Relaxed structures: In0.75Al0.125Ga0.125As/In0.75Al0.25As on In0.625Al0.375As(001)

Each layer is strained to the substrate's lattice, and an alloy is one quasirandom cell.

A superlattice of the two layers (Al8As48Ga4In36), relaxed in r2SCAN:
96
Lattice="8.3835 0 0 0 8.3835 0 0 0 36.1783" pbc="T T T"
In 8.366 8.359 0.726
Ga 4.205 4.218 0.797
In 8.369 4.216 0.775
Al 4.202 8.362 0.783
As 2.179 0.01 2.17
As 2.187 4.184 2.196
As 6.199 8.282 2.237
As 6.197 4.288 2.261
In 6.259 2.087 3.713
In 2.115 6.296 3.724
Ga 6.249 6.291 3.71
In 2.126 2.09 3.765
As 8.273 6.287 5.142
As 4.288 6.291 5.19
As 4.217 2.093 5.323
As 8.36 2.094 5.272
In 4.231 4.234 6.804
In 8.335 4.232 6.793
In 4.23 8.341 6.805
In 8.333 8.341 6.793
As 2.098 4.201 8.306
As 2.098 8.374 8.3
As 6.276 4.296 8.432
As 6.273 8.277 8.428
In 2.143 2.093 9.871
In 6.256 2.092 9.868
In 2.134 6.291 9.867
Al 6.255 6.289 9.873
As 8.284 6.303 11.239
As 8.38 2.082 11.361
As 4.294 6.296 11.399
As 4.215 2.089 11.518
Ga 4.229 4.229 12.814
In 8.344 4.234 12.818
Al 4.227 8.346 12.834
In 8.342 8.341 12.872
As 2.195 4.217 14.188
As 2.213 8.36 14.234
As 6.187 4.283 14.32
As 6.161 8.284 14.366
In 2.158 2.117 15.75
In 6.23 2.111 15.807
In 2.149 6.268 15.797
Ga 6.223 6.263 15.798
As 8.283 6.28 17.173
As 0.019 2.095 17.26
As 4.286 6.182 17.329
As 4.175 2.201 17.416
Al 4.206 4.214 18.813
In 8.373 4.214 18.797
In 4.202 8.36 18.8
In 8.37 8.355 18.788
As 2.206 4.233 20.25
As 6.18 4.197 20.268
As 2.102 8.348 20.339
As 6.28 8.38 20.356
In 2.159 2.118 21.824
In 6.23 2.118 21.863
In 2.16 6.268 21.921
In 6.231 6.266 21.879
As 0.01 2.108 23.307
As 8.367 6.279 23.37
As 4.185 2.098 23.515
As 4.22 6.287 23.576
Al 4.21 0.024 24.894
In 8.361 0.026 24.888
Al 4.21 4.17 24.889
In 8.36 4.169 24.888
As 2.203 0.002 26.301
As 2.195 4.19 26.275
As 6.174 0.104 26.391
As 6.184 4.089 26.367
In 2.146 2.111 27.85
Al 6.237 2.112 27.843
In 2.152 6.273 27.846
In 6.238 6.274 27.842
As 8.283 2.097 29.229
As 0.004 6.291 29.331
As 4.297 2.196 29.368
As 4.194 6.189 29.473
In 4.208 0.03 30.858
In 8.367 0.032 30.859
Al 4.21 4.165 30.857
In 8.369 4.164 30.856
As 2.211 4.15 32.294
As 6.174 4.182 32.323
As 2.108 0.035 32.397
As 6.276 0.007 32.428
In 6.227 2.124 33.944
In 2.165 6.257 33.873
In 6.225 6.257 33.924
In 2.167 2.123 33.974
As 8.372 2.12 35.415
As 0.016 6.262 35.352
As 4.218 2.102 35.641
As 4.179 6.285 35.579
